Relaxed structures from a DFT study of these cases:
- Al on Ga's site near the interface of amorphous SiO2 on amorphous InGaZnO4
- Al on Ga's site with added H near the interface of amorphous SiO2 on amorphous InGaZnO4

They can include metastable forms and reference structures, such as a clean host or a free molecule. Learned potentials proposed many of the starting structures, and made any amorphous part.

A periodic cell (AlGa19In20O150Si35Zn20, charge -1, net moment 1 μB), relaxed in r2SCAN:
245
Lattice="11 0 0 0 11 0 0 0 26.3236" pbc="T T T"
O 4.771 10.321 0.022
Si 9.32 10.08 0.108
O 7.63 9.986 0.162
O 9.779 0.555 0.418
O 6.738 1.903 0.4
O 1.545 7.493 0.506
Zn 8.855 2.15 0.617
O 4.645 3.746 0.567
Zn 0.461 5.79 0.596
Ga 6.287 0.17 0.731
O 2.156 2.526 0.724
O 2.126 10.464 0.802
In 5.402 5.809 0.942
O 9.561 6.03 1.005
O 6.659 7.473 1.147
O 9.993 9.038 1.18
In 8.64 7.561 1.945
Ga 0.906 8.714 1.922
Zn 2.994 3.895 1.987
In 1.899 1.017 2.2
O 9.043 3.253 2.18
O 1.064 4.747 2.203
O 6.058 10.79 2.489
O 4.293 5.409 2.682
Zn 4.623 9.378 2.714
O 2.689 8.459 2.836
Ga 10.686 3.628 2.873
O 10.938 7.479 3.099
O 0.729 10.258 3.131
O 6.002 2.863 3.165
O 0.44 2.025 3.321
O 3.513 10.93 3.327
O 3.135 2.542 3.438
Zn 7.859 2.503 3.477
Zn 3.655 6.999 3.747
O 8.157 8.556 3.709
Ga 5.561 4.531 3.793
O 7.023 5.652 3.918
Zn 0.795 5.917 3.922
Zn 7.401 10.3 3.876
In 5.035 1.218 4.005
O 8.554 0.842 4.231
Ga 2.24 9.852 4.155
O 5.126 8.222 4.259
O 10.365 4.535 4.519
In 10.636 0.621 4.662
In 9.957 8.192 4.819
O 2.415 6.147 4.946
Zn 6.825 7.414 4.897
Ga 2.554 2.224 5.17
O 6.156 10.899 5.285
O 1.75 0.572 5.386
In 8.405 4.955 5.391
O 4.769 4.601 5.457
O 7.281 3.17 5.592
O 2.652 9.016 5.711
O 10.617 9.849 5.784
O 4.255 1.903 5.912
O 8.598 6.97 5.898
Zn 5.018 9.32 5.966
O 0.192 7.005 6.125
O 10.099 1.868 6.32
O 1.862 3.566 6.284
Ga 3.155 4.988 6.29
In 7.912 1.25 6.357
Zn 10.861 3.662 6.354
Ga 1.896 7.535 6.525
Ga 5.638 3.522 6.74
O 6.206 7.942 6.934
In 1.978 10.495 7.246
O 9.438 4.781 7.327
O 3.003 6.385 7.459
Ga 9.993 6.642 7.527
O 8.179 10.509 7.455
Ga 4.498 0.976 7.648
O 6.129 1.835 7.621
Zn 10.039 9.836 7.649
O 4.242 10.153 7.574
O 6.586 4.924 7.681
O 3.997 3.898 7.898
Ga 7.513 8.839 7.861
O 2.738 1.265 8.196
O 1.588 8.623 8.194
O 9.207 8.142 8.32
Zn 10.346 1.661 8.35
Ga 2.373 3.035 8.434
Zn 5.7 6.611 8.387
O 0.316 0.004 8.479
O 8.481 2.233 8.476
Ga 7.965 4.044 8.61
O 0.536 3.26 8.739
O 0.342 6.173 8.812
Ga 6.809 1.477 9.417
In 2.298 6.947 9.412
O 4.372 7.614 9.496
O 6.823 9.125 9.564
O 5.024 0.722 9.699
Ga 10.756 4.677 9.667
In 4.742 9.612 9.713
Zn 4.813 4.077 9.814
O 6.607 3.313 9.93
O 8.917 4.903 9.984
Zn 0.935 9.631 9.971
O 3.101 3.031 10.237
O 6.387 6.184 10.476
O 3.535 5.542 10.584
O 2.843 10.108 10.741
In 8.359 9.641 10.835
O 7.679 0.715 10.864
O 10.319 10.306 10.855
In 3.152 1.119 10.963
O 1.391 7.986 11.093
Al 7.946 5.817 11.21
O 0.55 4.96 11.321
Ga 4.83 6.73 11.309
O 9.793 2.515 11.413
Zn 2.384 4.277 11.528
O 8.961 7.19 11.669
Ga 10.588 0.883 11.805
In 7.76 2.699 11.785
O 1.284 1.578 11.97
O 4.76 8.492 12.046
In 0.117 6.892 12.327
O 5.739 2.514 12.355
O 7.608 4.688 12.535
Zn 10.613 3.817 12.615
In 2.696 8.909 12.714
O 7.57 9.462 12.758
O 3.627 1.117 13.051
O 4.585 5.722 13.086
O 9.935 0.055 13.396
O 2.189 6.853 13.394
Si 5.132 1.541 13.537
O 2.472 4.16 13.461
Zn 8.499 7.881 13.489
Ga 5.764 9.2 13.507
Zn 7.923 0.218 13.593
O 5.95 0.132 13.656
O 10.263 5.473 13.652
O 10.389 8.383 13.674
O 1.371 10.138 13.76
In 5.984 4.228 13.873
Si 3.128 5.62 13.894
In 1.919 2.022 13.979
O 8.231 2.105 13.977
Si 10.83 9.873 14.127
O 10.875 2.674 14.154
O 6.677 7.783 14.408
O 4.091 9.216 14.507
O 5.126 2.538 14.783
Si 9.469 2.535 14.96
Si 9.768 5.437 15.186
O 8.672 6.634 15.417
O 9.09 4.012 15.531
O 6.362 5.313 15.519
O 3.422 5.644 15.49
Si 7.024 6.737 15.616
O 10.36 10.013 15.691
O 2.132 2.02 15.962
O 0.048 5.663 16.135
Si 4.064 9.692 16.07
O 9.707 1.533 16.205
O 5.38 10.606 16.278
O 2.75 10.513 16.505
O 7.898 10.738 16.505
Si 9.501 10.991 16.642
Si 3.603 5.117 17.012
O 6.668 7.402 17.047
Si 2.487 1.004 17.129
O 4.409 3.742 17.068
O 4.233 8.46 17.093
Si 6.514 0.184 17.247
O 6.331 1.787 17.396
O 2.107 4.949 17.642
Si 0.588 5.499 17.632
Si 4.978 2.525 17.933
Si 5.273 7.5 17.868
O 3.804 1.414 18.004
O 4.465 6.112 17.968
O 1.284 0.947 18.21
O 9.953 10.747 18.168
O 0.558 6.99 18.278
O 10.604 4.532 18.491
O 6.444 10.544 18.736
Si 10.937 0.702 19.034
O 10.084 2.056 19.285
O 5.738 8.076 19.322
O 5.366 3.085 19.414
O 2.593 8.099 19.6
Si 1.145 7.376 19.717
Si 10.353 3.564 19.761
Si 5.859 9.602 19.901
O 4.332 9.954 20.335
O 0.298 0.026 20.448
O 3.132 4.016 20.422
O 0.157 8.393 20.495
O 1.332 6.022 20.568
O 0.668 3.503 20.689
Si 4.712 3.845 20.663
O 9.121 4.101 20.69
O 5.283 5.352 20.866
Si 3.326 8.811 20.865
Si 1.784 4.572 21.09
O 6.723 9.768 21.249
Si 0.607 9.719 21.328
O 4.049 7.643 21.739
O 2.175 9.561 21.717
O 4.959 3 22.019
Si 5.027 6.398 22.073
Si 8.823 3.961 22.276
O 6.488 6.965 22.418
O 7.537 3.026 22.525
O 1.939 4.717 22.683
O 10.82 9.826 22.712
O 8.906 8.038 22.841
Si 6.749 10.355 22.779
O 6.07 0.823 22.863
Si 6.106 2.422 22.996
O 10.157 3.418 23.007
O 8.54 5.409 22.998
O 8.33 10.602 23.097
Si 7.861 6.88 23.225
O 4.389 5.558 23.331
Si 9.433 9.474 23.416
O 6.089 9.35 23.831
Si 2.931 5.073 23.896
O 5.774 2.88 24.515
Si 10.573 3.443 24.581
O 2.369 6.373 24.698
O 0.749 2.36 24.809
O 2.973 3.715 24.791
O 7.59 6.92 24.83
O 9.704 9.419 24.996
O 3.002 0.944 25.11
O 2.837 9.102 25.07
O 10.912 4.936 25.166
O 9.144 3.169 25.336
Si 2.254 2.384 25.433
In 8.709 5.268 25.659
Si 2.752 7.591 25.705
In 6.189 8.46 25.651
Si 3.166 10.496 25.887
Si 5.949 3.215 26.092
O 4.303 7.288 26.186
O 6.872 4.559 26.3

A periodic cell (AlGa19In20O150Si35Zn20), relaxed in r2SCAN:
245
Lattice="11 0 0 0 11 0 0 0 26.3236" pbc="T T T"
Si 9.322 10.086 0.112
O 4.76 10.298 0.057
O 7.63 9.973 0.179
O 6.727 1.896 0.411
O 9.766 0.557 0.455
O 1.552 7.48 0.52
Zn 8.845 2.157 0.622
O 4.648 3.754 0.573
Zn 0.452 5.787 0.597
Ga 6.286 0.159 0.735
O 2.167 2.515 0.732
O 2.109 10.439 0.813
In 5.409 5.801 0.932
O 9.546 6.032 0.996
O 6.648 7.473 1.155
O 10.004 9.038 1.176
In 8.636 7.576 1.912
Ga 0.923 8.723 1.908
Zn 3.002 3.887 1.984
In 1.896 1.01 2.2
O 9.045 3.247 2.196
O 1.062 4.74 2.207
O 6.06 10.786 2.497
O 4.309 5.411 2.683
Zn 4.622 9.381 2.712
O 2.713 8.461 2.837
Ga 10.689 3.622 2.88
O 10.959 7.479 3.091
O 0.735 10.251 3.138
O 6.004 2.851 3.171
O 0.447 2.021 3.33
O 3.513 10.934 3.329
O 3.139 2.542 3.443
Zn 7.86 2.496 3.485
O 8.165 8.555 3.684
Ga 5.562 4.52 3.795
Zn 3.666 6.997 3.752
O 7.024 5.638 3.921
Zn 0.802 5.914 3.918
Zn 7.406 10.295 3.877
In 5.036 1.21 4.01
O 8.556 0.836 4.241
Ga 2.246 9.85 4.158
O 5.139 8.222 4.263
O 10.365 4.534 4.521
In 10.641 0.618 4.666
In 9.964 8.185 4.797
O 2.423 6.14 4.94
Zn 6.835 7.411 4.888
Ga 2.558 2.216 5.173
O 6.16 10.892 5.285
O 1.753 0.564 5.392
In 8.405 4.951 5.393
O 4.772 4.594 5.456
O 7.29 3.166 5.585
O 2.656 9.01 5.71
O 10.595 9.844 5.769
O 4.261 1.896 5.912
O 8.598 6.969 5.865
Zn 5.029 9.314 5.975
O 0.195 7.004 6.109
O 10.106 1.869 6.318
O 1.867 3.563 6.277
Ga 3.16 4.985 6.29
In 7.924 1.254 6.365
Zn 10.868 3.662 6.361
Ga 1.896 7.531 6.524
Ga 5.639 3.521 6.742
O 6.221 7.944 6.943
O 9.442 4.787 7.313
In 1.996 10.489 7.252
O 3 6.382 7.455
Ga 10.007 6.638 7.518
O 8.187 10.511 7.454
O 6.136 1.837 7.615
Zn 10.048 9.831 7.642
O 4.248 10.15 7.574
Ga 4.506 0.972 7.656
O 6.596 4.926 7.667
O 4.001 3.897 7.894
Ga 7.52 8.847 7.873
O 2.741 1.268 8.187
O 1.58 8.62 8.183
O 9.214 8.136 8.294
Zn 10.351 1.659 8.354
Ga 2.377 3.035 8.433
Zn 5.718 6.616 8.403
O 0.322 0.003 8.466
O 8.487 2.239 8.466
Ga 7.963 4.047 8.612
O 0.539 3.265 8.725
O 0.353 6.167 8.796
Ga 6.81 1.484 9.416
In 2.301 6.955 9.409
O 4.373 7.621 9.489
O 6.838 9.128 9.577
O 5.026 0.723 9.688
Ga 10.759 4.68 9.665
In 4.752 9.613 9.735
Zn 4.814 4.075 9.824
O 6.608 3.319 9.92
O 8.92 4.921 9.966
Zn 0.93 9.639 9.978
O 3.1 3.032 10.231
O 6.383 6.185 10.46
O 3.535 5.544 10.572
O 2.841 10.114 10.73
O 10.312 10.327 10.841
O 7.677 0.719 10.852
In 8.356 9.652 10.873
In 3.142 1.123 10.966
O 1.389 7.992 11.082
Al 7.945 5.824 11.202
O 0.551 4.968 11.314
Ga 4.829 6.73 11.312
O 9.788 2.529 11.4
Zn 2.384 4.282 11.525
O 8.95 7.206 11.662
Ga 10.58 0.897 11.809
In 7.757 2.689 11.8
O 1.278 1.59 11.961
O 4.763 8.503 12.032
O 5.729 2.517 12.339
In 0.12 6.901 12.329
O 7.603 4.689 12.52
Zn 10.607 3.829 12.612
In 2.697 8.917 12.722
O 7.575 9.469 12.789
O 3.619 1.121 13.043
O 4.584 5.728 13.072
O 9.924 0.06 13.388
O 2.192 6.86 13.38
Si 5.125 1.546 13.526
O 2.47 4.167 13.451
Zn 8.498 7.873 13.503
Ga 5.759 9.203 13.513
O 5.943 0.138 13.646
O 10.262 5.484 13.646
Zn 7.916 0.214 13.666
O 10.39 8.393 13.662
O 1.365 10.153 13.741
In 5.984 4.233 13.873
Si 3.129 5.625 13.889
In 1.915 2.029 13.98
O 8.226 2.112 13.978
O 10.868 2.677 14.14
Si 10.826 9.883 14.12
O 6.652 7.771 14.395
O 4.082 9.221 14.5
O 5.118 2.547 14.769
Si 9.467 2.546 14.959
Si 9.765 5.451 15.183
O 8.662 6.647 15.395
O 9.088 4.024 15.522
O 6.364 5.308 15.52
O 3.426 5.646 15.48
Si 7.011 6.739 15.613
O 10.357 10.023 15.682
O 2.126 2.028 15.958
O 0.036 5.68 16.138
Si 4.056 9.696 16.068
O 9.709 1.543 16.199
O 5.378 10.602 16.267
O 2.742 10.522 16.494
O 7.893 10.753 16.477
Si 9.498 0.001 16.638
Si 3.598 5.117 17.007
O 6.658 7.409 17.039
Si 2.478 1.01 17.127
O 4.405 3.742 17.061
O 4.223 8.462 17.087
Si 6.509 0.185 17.24
O 6.322 1.786 17.39
O 2.1 4.949 17.628
Si 0.583 5.505 17.634
Si 4.971 2.527 17.932
Si 5.264 7.504 17.866
O 3.796 1.416 18
O 4.459 6.114 17.961
O 1.27 0.951 18.202
O 9.938 10.756 18.165
O 0.561 6.992 18.285
O 10.6 4.537 18.494
O 6.449 10.539 18.727
Si 10.927 0.709 19.033
O 10.074 2.062 19.288
O 5.732 8.078 19.318
O 5.362 3.087 19.413
O 2.596 8.098 19.608
Si 1.148 7.376 19.726
Si 10.347 3.57 19.764
Si 5.858 9.604 19.896
O 4.332 9.96 20.331
O 0.292 0.027 20.443
O 3.127 4.01 20.425
O 0.159 8.393 20.502
O 1.335 6.022 20.579
O 0.662 3.504 20.693
Si 4.709 3.847 20.661
O 9.122 4.113 20.703
O 5.271 5.358 20.865
Si 3.327 8.819 20.869
Si 1.781 4.568 21.093
O 6.716 9.768 21.25
Si 0.606 9.724 21.326
O 2.174 9.571 21.718
O 4.053 7.655 21.75
O 4.963 3.008 22.021
Si 5.023 6.402 22.073
Si 8.827 3.961 22.287
O 6.489 6.957 22.424
O 7.541 3.028 22.539
O 1.938 4.705 22.69
O 10.818 9.833 22.711
Si 6.742 10.357 22.778
O 6.065 0.826 22.869
O 8.907 8.037 22.86
Si 6.105 2.424 22.996
O 10.16 3.415 23.018
O 8.544 5.404 23.038
O 8.321 10.601 23.102
Si 7.857 6.88 23.233
O 4.388 5.56 23.336
Si 9.433 9.481 23.415
O 6.078 9.357 23.839
Si 2.934 5.057 23.897
O 5.774 2.879 24.521
Si 10.575 3.431 24.59
O 2.369 6.346 24.72
O 0.747 2.346 24.828
O 2.979 3.697 24.794
O 7.577 6.923 24.842
O 9.707 9.439 24.999
O 3.002 0.924 25.131
O 2.837 9.084 25.081
O 10.911 4.923 25.182
O 9.142 3.161 25.343
Si 2.257 2.37 25.437
In 8.709 5.263 25.637
In 6.184 8.456 25.645
Si 2.754 7.572 25.711
Si 3.159 10.475 25.899
Si 5.95 3.211 26.094
O 4.308 7.278 26.194
O 6.881 4.549 26.316

A periodic cell (AlGa19In20O150Si35Zn20), relaxed in HSE06:
245
Lattice="11 0 0 0 11 0 0 0 26.3236" pbc="T T T"
Si 9.312 10.084 0.088
O 7.622 9.971 0.175
O 9.755 0.556 0.402
O 6.716 1.903 0.414
O 1.554 7.5 0.522
Zn 8.846 2.159 0.585
O 4.648 3.766 0.56
Zn 0.432 5.813 0.594
Ga 6.274 0.162 0.716
O 2.169 2.511 0.722
O 2.15 10.465 0.812
In 5.39 5.805 0.917
O 9.525 6.059 0.993
O 6.646 7.46 1.11
O 9.994 9.051 1.163
In 8.613 7.612 1.871
Ga 0.926 8.723 1.921
Zn 2.992 3.882 1.98
In 1.901 1.013 2.196
O 9.049 3.232 2.175
O 1.042 4.739 2.196
O 6.036 10.784 2.476
O 4.313 5.414 2.675
Zn 4.602 9.393 2.74
O 2.711 8.471 2.85
Ga 10.683 3.614 2.869
O 10.968 7.489 3.092
O 0.74 10.26 3.114
O 5.983 2.842 3.197
O 0.431 2.008 3.308
O 3.112 2.537 3.438
O 3.499 10.943 3.357
Zn 7.847 2.502 3.453
O 8.158 8.562 3.649
Ga 5.542 4.514 3.802
Zn 3.653 6.997 3.76
O 7.005 5.615 3.926
Zn 0.795 5.908 3.907
Zn 7.402 10.311 3.853
In 5.024 1.206 4.018
O 8.541 0.855 4.236
Ga 2.223 9.86 4.167
O 5.13 8.219 4.276
O 10.349 4.526 4.507
In 10.622 0.629 4.65
In 9.943 8.171 4.774
O 2.408 6.141 4.947
Zn 6.832 7.405 4.854
Ga 2.539 2.204 5.168
O 6.157 10.897 5.268
O 1.718 0.56 5.393
In 8.406 4.955 5.377
O 4.747 4.584 5.462
O 7.283 3.188 5.603
O 2.61 9.016 5.717
O 10.54 9.847 5.71
O 8.58 6.966 5.821
O 4.233 1.877 5.896
Zn 5.053 9.322 5.983
O 0.174 7.025 6.113
O 10.089 1.871 6.307
O 1.85 3.56 6.255
Ga 3.134 4.977 6.295
In 7.915 1.275 6.355
Zn 10.854 3.663 6.352
Ga 1.877 7.532 6.53
Ga 5.638 3.545 6.75
O 6.23 7.966 6.967
O 9.428 4.808 7.302
In 1.982 10.489 7.255
O 8.176 10.538 7.441
O 2.961 6.371 7.462
Ga 10.006 6.643 7.521
Ga 4.481 0.986 7.636
O 6.108 1.854 7.601
Zn 10.034 9.839 7.587
O 4.236 10.162 7.564
O 6.573 4.933 7.693
O 3.97 3.884 7.893
Ga 7.521 8.88 7.882
O 2.72 1.266 8.161
O 1.586 8.627 8.195
Zn 10.334 1.659 8.344
O 9.206 8.146 8.256
O 8.463 2.255 8.449
Ga 2.361 3.02 8.449
Zn 5.741 6.645 8.426
O 0.299 10.99 8.449
Ga 7.953 4.055 8.61
O 0.527 3.271 8.723
O 0.344 6.177 8.805
Ga 6.77 1.521 9.399
In 2.301 6.968 9.414
O 4.37 7.636 9.502
O 6.833 9.173 9.58
O 5.002 0.732 9.674
Ga 10.758 4.689 9.667
In 4.731 9.629 9.702
Zn 4.789 4.067 9.81
O 6.592 3.335 9.924
O 8.919 4.903 9.965
Zn 0.911 9.636 9.991
O 3.082 3.012 10.242
O 6.401 6.215 10.476
O 3.543 5.55 10.566
O 2.849 10.12 10.74
O 7.648 0.766 10.819
In 8.32 9.762 10.871
O 10.294 10.354 10.852
In 3.152 1.118 11.01
O 1.388 7.982 11.095
Al 7.952 5.801 11.209
O 0.548 4.958 11.316
Ga 4.836 6.733 11.315
O 9.79 2.5 11.441
Zn 2.387 4.296 11.524
O 8.984 7.138 11.692
In 7.763 2.675 11.809
Ga 10.601 0.889 11.868
O 1.298 1.568 12.009
O 4.753 8.484 12.063
In 0.114 6.887 12.338
O 5.75 2.501 12.351
O 7.6 4.662 12.515
Zn 10.605 3.821 12.626
In 2.702 8.887 12.732
O 7.575 9.481 12.774
O 3.639 1.142 13.07
O 4.592 5.711 13.073
O 9.939 0.027 13.424
O 2.208 6.843 13.382
Si 5.151 1.546 13.543
O 2.488 4.163 13.453
Zn 8.501 7.874 13.473
Ga 5.765 9.196 13.52
O 5.955 0.133 13.67
O 10.289 5.465 13.67
O 10.391 8.368 13.681
Zn 7.928 0.191 13.756
O 1.373 10.095 13.756
In 5.997 4.235 13.873
Si 3.145 5.617 13.894
In 1.943 2.063 14.006
O 8.258 2.096 13.995
Si 10.84 9.847 14.147
O 10.89 2.664 14.153
O 6.697 7.79 14.412
O 4.103 9.218 14.516
O 5.159 2.554 14.774
Si 9.495 2.532 14.974
Si 9.786 5.436 15.201
O 8.685 6.626 15.414
O 9.118 4.007 15.542
O 6.378 5.323 15.501
O 3.438 5.632 15.483
Si 7.044 6.74 15.617
O 10.368 9.995 15.708
O 2.136 1.997 15.976
Si 4.082 9.688 16.081
O 9.742 1.523 16.206
O 0.056 5.674 16.151
O 5.396 10.602 16.285
O 2.768 10.504 16.515
O 7.908 10.768 16.477
Si 9.518 10.988 16.652
Si 3.615 5.118 17.012
O 6.69 7.396 17.047
Si 2.492 0.987 17.145
O 4.407 3.736 17.073
O 4.259 8.453 17.09
Si 6.525 0.188 17.253
O 6.326 1.785 17.413
O 2.119 4.966 17.637
Si 0.599 5.508 17.645
Si 4.973 2.523 17.947
Si 5.296 7.495 17.866
O 3.803 1.411 18.015
O 4.487 6.11 17.954
O 1.288 0.91 18.219
O 9.944 10.748 18.18
O 0.562 6.993 18.294
O 10.621 4.534 18.499
O 6.478 10.532 18.73
Si 10.939 0.694 19.044
O 10.104 2.057 19.281
O 5.759 8.075 19.316
O 5.354 3.086 19.424
O 2.597 8.107 19.602
Si 1.157 7.377 19.729
Si 10.358 3.564 19.761
Si 5.876 9.598 19.892
O 4.349 9.952 20.317
O 0.284 0.019 20.46
O 3.123 3.989 20.46
O 0.173 8.387 20.515
O 1.359 6.022 20.57
O 0.657 3.513 20.705
Si 4.706 3.837 20.676
O 9.117 4.09 20.682
O 5.259 5.35 20.87
Si 3.336 8.823 20.857
Si 1.779 4.571 21.105
O 6.727 9.775 21.244
Si 0.619 9.718 21.335
O 4.054 7.657 21.736
O 2.191 9.582 21.707
O 4.977 2.998 22.028
Si 5.013 6.402 22.069
Si 8.826 3.961 22.267
O 6.476 6.954 22.42
O 7.55 3.024 22.535
O 1.919 4.73 22.699
O 10.84 9.808 22.725
O 8.901 8.036 22.833
Si 6.766 10.36 22.768
O 6.088 0.824 22.878
Si 6.121 2.421 22.999
O 10.157 3.431 23.008
O 8.54 5.411 22.984
O 8.347 10.601 23.073
Si 7.858 6.876 23.205
O 4.368 5.573 23.33
Si 9.439 9.468 23.399
O 6.116 9.356 23.828
Si 2.92 5.073 23.899
O 5.789 2.88 24.52
Si 10.564 3.464 24.577
O 2.365 6.358 24.731
O 0.732 2.383 24.832
O 2.967 3.712 24.791
O 7.587 6.913 24.813
O 9.682 9.414 24.985
O 2.977 0.938 25.103
O 2.828 9.098 25.075
O 10.884 4.955 25.172
O 9.133 3.196 25.328
Si 2.244 2.383 25.428
In 8.696 5.279 25.644
In 6.191 8.453 25.62
Si 2.751 7.592 25.71
Si 3.163 10.496 25.877
Si 5.95 3.219 26.09
O 4.303 7.293 26.187
O 6.872 4.56 26.315
O 4.768 10.325 26.321

A periodic cell (AlGa19In20O150Si35Zn20, charge -1, net moment 1 μB), relaxed in HSE06:
245
Lattice="11 0 0 0 11 0 0 0 26.3236" pbc="T T T"
Si 9.309 10.075 0.086
O 7.621 9.983 0.158
O 9.766 0.55 0.368
O 6.726 1.908 0.401
O 1.548 7.511 0.51
Zn 8.855 2.15 0.576
O 4.645 3.759 0.552
Zn 0.443 5.813 0.592
Ga 6.274 0.17 0.714
O 2.16 2.52 0.712
O 2.168 10.488 0.801
In 5.386 5.811 0.929
O 9.542 6.053 1.001
O 6.663 7.455 1.101
O 9.983 9.047 1.167
In 8.621 7.591 1.91
Ga 0.908 8.712 1.935
Zn 2.984 3.89 1.984
In 1.903 1.018 2.195
O 9.05 3.236 2.155
O 1.045 4.745 2.191
O 6.033 10.787 2.469
O 4.296 5.411 2.675
Zn 4.601 9.39 2.742
O 2.685 8.468 2.849
Ga 10.681 3.618 2.861
O 10.943 7.486 3.099
O 0.732 10.265 3.107
O 5.982 2.854 3.19
O 0.426 2.01 3.298
O 3.11 2.536 3.432
Zn 7.846 2.505 3.438
O 3.498 10.939 3.355
O 8.149 8.561 3.676
Ga 5.541 4.525 3.803
Zn 3.642 6.998 3.756
O 7.004 5.631 3.923
Zn 0.786 5.91 3.912
Zn 7.395 10.313 3.854
In 5.022 1.214 4.012
O 8.538 0.86 4.224
Ga 2.215 9.863 4.165
O 5.117 8.22 4.271
O 10.35 4.527 4.502
In 10.616 0.631 4.646
In 9.936 8.177 4.797
Zn 6.822 7.408 4.872
O 2.399 6.148 4.952
Ga 2.533 2.211 5.163
O 6.152 10.905 5.27
O 1.714 0.568 5.387
In 8.406 4.955 5.371
O 4.743 4.593 5.464
O 7.271 3.193 5.613
O 2.606 9.022 5.719
O 10.562 9.852 5.727
O 4.226 1.884 5.894
O 8.582 6.962 5.858
Zn 5.038 9.327 5.972
O 0.172 7.025 6.127
In 7.899 1.27 6.345
O 10.079 1.869 6.308
O 1.844 3.562 6.259
Zn 10.847 3.662 6.345
Ga 3.128 4.98 6.295
Ga 1.877 7.535 6.532
Ga 5.635 3.547 6.749
O 6.215 7.963 6.955
In 1.963 10.495 7.248
O 9.422 4.8 7.316
O 8.167 10.537 7.445
O 2.963 6.374 7.466
Ga 9.988 6.646 7.525
Ga 4.471 0.989 7.626
O 6.098 1.851 7.608
Zn 10.024 9.845 7.595
O 4.23 10.165 7.562
O 6.559 4.931 7.713
O 3.964 3.884 7.897
Ga 7.512 8.873 7.869
O 2.715 1.263 8.17
O 1.594 8.63 8.207
Zn 10.327 1.662 8.339
O 9.197 8.153 8.281
Zn 5.724 6.642 8.412
O 8.455 2.248 8.459
Ga 2.355 3.019 8.451
O 0.293 10.993 8.461
Ga 7.955 4.053 8.606
O 0.523 3.266 8.736
O 0.332 6.184 8.817
Ga 6.768 1.512 9.397
In 2.297 6.958 9.415
O 4.368 7.629 9.51
O 6.817 9.166 9.567
O 4.998 0.731 9.686
Ga 10.755 4.687 9.667
In 4.72 9.628 9.679
Zn 4.788 4.066 9.8
O 6.591 3.327 9.936
O 8.916 4.884 9.982
Zn 0.915 9.628 9.982
O 3.081 3.009 10.248
O 6.406 6.215 10.494
O 3.543 5.547 10.579
O 7.647 0.758 10.828
In 8.321 9.75 10.832
O 2.851 10.111 10.754
O 10.3 10.333 10.865
In 3.163 1.112 11.006
O 1.389 7.975 11.105
Al 7.954 5.795 11.216
O 0.546 4.949 11.323
Ga 4.837 6.732 11.312
O 9.793 2.485 11.454
Zn 2.386 4.29 11.526
O 8.994 7.124 11.697
In 7.764 2.684 11.788
Ga 10.608 0.873 11.862
O 1.304 1.554 12.017
O 4.751 8.47 12.08
In 0.115 6.876 12.338
O 5.76 2.5 12.37
O 7.607 4.659 12.53
Zn 10.606 3.809 12.627
In 2.701 8.881 12.721
O 7.572 9.475 12.746
O 3.647 1.139 13.077
O 4.595 5.702 13.086
O 9.951 0.022 13.432
O 2.207 6.836 13.393
O 2.489 4.156 13.461
Zn 8.504 7.883 13.457
Ga 5.771 9.192 13.516
Si 5.157 1.54 13.555
O 5.963 0.127 13.679
Zn 7.937 0.196 13.684
O 10.287 5.454 13.675
O 10.391 8.358 13.69
O 1.381 10.078 13.776
In 5.999 4.228 13.874
Si 3.146 5.611 13.898
In 1.947 2.057 14.003
O 8.263 2.088 13.997
O 10.896 2.661 14.165
Si 10.845 9.836 14.153
O 6.723 7.8 14.424
O 4.115 9.214 14.525
O 5.165 2.546 14.79
Si 9.497 2.52 14.976
Si 9.79 5.422 15.205
O 8.697 6.612 15.44
O 6.378 5.327 15.5
O 3.436 5.631 15.492
O 9.122 3.994 15.553
Si 7.058 6.737 15.621
O 10.37 9.983 15.715
O 2.144 1.991 15.977
O 0.069 5.656 16.148
Si 4.092 9.686 16.083
O 9.744 1.512 16.212
O 5.4 10.608 16.297
O 2.777 10.498 16.526
O 7.915 10.753 16.512
Si 9.522 10.977 16.657
Si 3.621 5.119 17.016
Si 2.504 0.984 17.146
O 4.415 3.738 17.079
O 6.699 7.39 17.054
O 4.27 8.454 17.099
Si 6.531 0.189 17.263
O 6.338 1.787 17.42
Si 0.606 5.502 17.643
O 2.128 4.966 17.65
Si 4.982 2.524 17.947
Si 5.306 7.493 17.87
O 3.814 1.411 18.017
O 4.493 6.11 17.961
O 1.306 0.911 18.228
O 9.965 10.736 18.183
O 0.559 6.99 18.288
O 10.629 4.527 18.496
O 6.47 10.54 18.744
Si 10.954 0.688 19.044
O 10.115 2.049 19.277
O 5.766 8.074 19.321
O 5.36 3.086 19.426
O 2.593 8.105 19.598
Si 1.153 7.376 19.722
Si 10.365 3.557 19.756
Si 5.876 9.597 19.9
O 4.347 9.944 20.323
O 0.297 0.018 20.464
O 3.129 3.998 20.457
O 0.17 8.387 20.507
O 1.351 6.02 20.562
O 0.666 3.51 20.701
Si 4.71 3.836 20.678
O 9.118 4.075 20.667
O 5.272 5.345 20.872
Si 3.334 8.813 20.857
Si 1.782 4.574 21.103
O 6.731 9.774 21.246
Si 0.619 9.713 21.337
O 4.05 7.644 21.728
O 2.19 9.568 21.71
O 4.973 2.99 22.025
Si 5.019 6.398 22.069
Si 8.823 3.959 22.253
O 6.476 6.962 22.417
O 7.547 3.02 22.52
O 1.92 4.741 22.693
O 10.84 9.804 22.724
O 8.901 8.037 22.815
Si 6.771 10.357 22.772
O 6.091 0.821 22.874
O 8.537 5.415 22.94
Si 6.121 2.418 22.998
O 10.154 3.433 22.995
O 8.353 10.602 23.072
Si 7.862 6.873 23.196
O 4.371 5.568 23.325
Si 9.438 9.461 23.401
O 6.125 9.348 23.824
Si 2.918 5.085 23.899
O 5.791 2.882 24.513
Si 10.562 3.473 24.567
O 2.368 6.381 24.712
O 0.733 2.392 24.812
O 2.962 3.725 24.785
O 7.602 6.905 24.8
O 9.679 9.394 24.983
O 2.977 0.954 25.081
O 2.828 9.113 25.066
O 10.885 4.963 25.156
O 9.134 3.2 25.319
Si 2.241 2.392 25.422
In 6.199 8.454 25.628
In 8.697 5.281 25.667
Si 2.751 7.608 25.707
Si 3.171 10.514 25.864
Si 5.95 3.222 26.088
O 4.301 7.302 26.183
O 6.865 4.566 26.303
O 4.778 10.346 26.287
